Relaxed structures: P-31m BaSb2O6(10-11) on Cmcm Ta3N5(001)

1 cell of BaSb2O6(10-11) on 2 of Ta3N5(001), with [1-210] along [1-10]; the film is strained by +3.0% and −1.7% in the plane and −0.7% along its normal. The learned potential PET-MAD placed the film on the substrate, for up to three pairs of terminations. DFT then relaxed up to 6 Å on each side of the interface, with the rest of the substrate held and the rest of the film rigid, and the same atoms of each slab alone.

The interface (6 Ba, 50 N, 36 O, 12 Sb and 30 Ta atoms), relaxed in r2SCAN+rVV10:
134
Lattice="-1.937 5.1202 0 -5.811 -5.1202 0 0 0 60.48" pbc="T T F"
N -3.877 -3.101 7.18
N -1.94 2.02 7.18
Ta -5.814 -3.659 7.446
Ta -3.877 1.461 7.446
N -3.876 -0.303 7.902
N -1.939 4.817 7.902
Ta -3.875 -1.88 9.005
Ta -1.938 3.241 9.005
N -5.812 -2.613 9.115
N -3.875 2.507 9.115
N -3.872 -0.463 10.513
N -1.935 4.658 10.513
N -3.875 -3.133 10.917
N -1.938 1.987 10.917
Ta -5.809 -3.74 11.115
Ta -3.872 1.381 11.115
Ta -3.874 -1.368 12.327
Ta -1.937 3.752 12.327
N -5.811 -1.963 12.467
N -3.874 3.158 12.467
N -5.811 -4.639 12.934
N -3.874 0.482 12.934
Ta -5.811 -3.104 14.278
N -3.874 -2.426 14.278
Ta -3.874 2.016 14.278
N -1.937 2.694 14.278
N -5.811 -4.639 15.622
N -3.874 0.482 15.622
N -5.811 -1.963 16.09
N -3.874 3.158 16.09
Ta -3.874 -1.368 16.23
Ta -1.937 3.752 16.23
Ta -5.811 -3.752 17.463
Ta -3.874 1.368 17.463
N -3.874 -3.158 17.603
N -1.937 1.963 17.603
N -3.874 -0.482 18.07
N -1.937 4.639 18.07
N -5.811 -2.694 19.414
Ta -3.874 -2.016 19.414
N -3.874 2.426 19.414
Ta -1.937 3.104 19.414
N -3.874 -0.482 20.758
N -1.937 4.639 20.758
N -3.874 -3.158 21.226
N -1.937 1.963 21.226
Ta -5.811 -3.752 21.366
Ta -3.874 1.368 21.366
Ta -3.874 -1.368 22.599
Ta -1.937 3.752 22.599
N -5.811 -1.963 22.739
N -3.874 3.158 22.739
N -5.811 -4.639 23.207
N -3.874 0.482 23.207
Ta -5.811 -3.104 24.55
N -3.874 -2.426 24.55
Ta -3.874 2.016 24.55
N -1.937 2.694 24.55
N -5.811 -4.639 25.894
N -3.874 0.482 25.894
N -5.811 -1.963 26.362
N -3.874 3.158 26.362
Ta -3.874 -1.368 26.502
Ta -1.937 3.752 26.502
Ta -5.814 -3.721 27.707
Ta -3.872 1.382 27.721
N -3.873 -3.148 27.899
N -1.942 1.975 27.884
N -3.856 -0.473 28.342
N -1.923 4.656 28.308
N -5.84 -2.612 29.696
N -3.854 2.428 29.73
Ta -1.967 3.236 29.747
Ta -3.862 -1.93 29.766
N -2.111 4.748 30.93
N -3.875 -0.525 31.119
Ta -5.793 -3.761 31.39
N -3.877 -3.291 31.491
Ta -3.939 1.287 31.475
N -1.946 2.159 31.676
O -5.988 -3.744 33.4
O -3.666 1.327 33.452
Sb -2.009 2.414 33.726
Ba -3.939 -1.463 34.094
O -6.6 -1.154 34.076
O -3.25 3.816 34.471
Sb -0.068 0.162 34.974
O -1.63 1.376 35.394
O -4.368 -3.782 35.488
O -4.497 -0.515 36.77
O -7.555 -0.441 36.837
Sb -5.978 0.729 37.337
O -4.802 2.306 37.66
Ba -2.153 2.168 37.928
O -5.325 -3.108 38.212
Sb -4.165 -1.512 38.478
O -5.697 -0.312 39.003
O -2.682 -0.277 38.993
O -3.87 -2.074 40.372
O -2.786 3.085 40.361
Sb -2.383 -0.84 40.886
O -1.213 0.755 41.184
Ba -6.311 0.604 41.467
O -3.664 0.451 41.749
Sb -2.492 2.046 42.048
O -6.819 -1.839 42.563
O -4.024 3.246 42.573
O -4.986 -3.598 43.931
O -2.196 1.484 43.942
Sb -6.521 -2.403 44.456
O -5.35 -0.807 44.754
Ba -2.7 -0.959 45.037
O -1.99 4.009 45.319
Sb -6.629 0.484 45.618
O -6.224 -3.437 46.143
O -5.146 1.718 46.133
O -6.333 -0.079 47.512
O -3.312 -0.04 47.501
Sb -4.847 1.155 48.025
O -3.677 2.751 48.324
Ba -1.028 2.561 48.545
O -4.193 -2.66 48.881
Sb -3.019 -1.077 49.203
O -4.543 0.147 49.736
O -1.567 0.182 49.702
O -1.598 3.594 50.894
O -2.712 -1.607 51.118
Sb -1.191 -0.378 51.588
O -5.766 -3.93 51.744
Ba -5.093 0.926 52.237
O -2.35 1.003 52.525
Sb -1.158 2.615 52.538
O -2.71 3.698 53.211
O -5.54 -1.566 53.275

The strained slab of P-31m BaSb2O6(10-11) alone (6 Ba, 36 O and 12 Sb atoms), relaxed in r2SCAN+rVV10:
54
Lattice="-1.937 5.1202 0 -5.811 -5.1202 0 0 0 33.6" pbc="T T F"
O -3.422 1.193 6.798
O -0.458 1.064 6.868
O -6.64 -1.362 7.536
Sb -2.008 2.14 7.539
Ba -3.903 -1.294 7.828
O -3.217 3.562 8.322
Sb -0.048 0.009 8.479
O -6.268 1.228 8.944
O -1.57 1.166 9.179
O -4.444 -0.51 10.331
O -7.417 -0.553 10.358
Sb -5.968 0.707 10.857
O -4.804 2.295 11.175
Ba -2.154 2.192 11.523
O -5.312 -3.125 11.727
Sb -4.149 -1.527 12.033
O -2.665 -0.292 12.548
O -5.68 -0.327 12.558
O -3.853 -2.089 13.927
O -2.769 3.069 13.916
Sb -2.366 -0.856 14.441
O -1.196 0.74 14.739
Ba -6.294 0.588 15.022
O -3.647 0.436 15.303
Sb -2.475 2.031 15.602
O -6.802 -1.855 16.117
O -4.007 3.231 16.128
O -4.969 -3.613 17.486
O -2.179 1.468 17.497
Sb -6.504 -2.418 18.01
O -5.333 -0.822 18.309
Ba -2.683 -0.974 18.592
O -1.973 3.994 18.873
Sb -6.612 0.468 19.172
O -6.207 -3.452 19.698
O -5.129 1.703 19.687
O -6.317 -0.094 21.067
O -3.296 -0.055 21.056
Sb -4.83 1.14 21.58
O -3.66 2.736 21.878
Ba -1.011 2.546 22.1
O -4.176 -2.675 22.436
Sb -3.002 -1.092 22.758
O -4.526 0.132 23.291
O -1.55 0.167 23.257
O -1.581 3.578 24.449
O -2.696 -1.622 24.673
Sb -1.175 -0.394 25.143
O -5.749 -3.945 25.299
Ba -5.076 0.91 25.792
O -2.333 0.988 26.08
Sb -1.142 2.6 26.092
O -5.523 -1.582 26.829
O -2.694 3.683 26.766
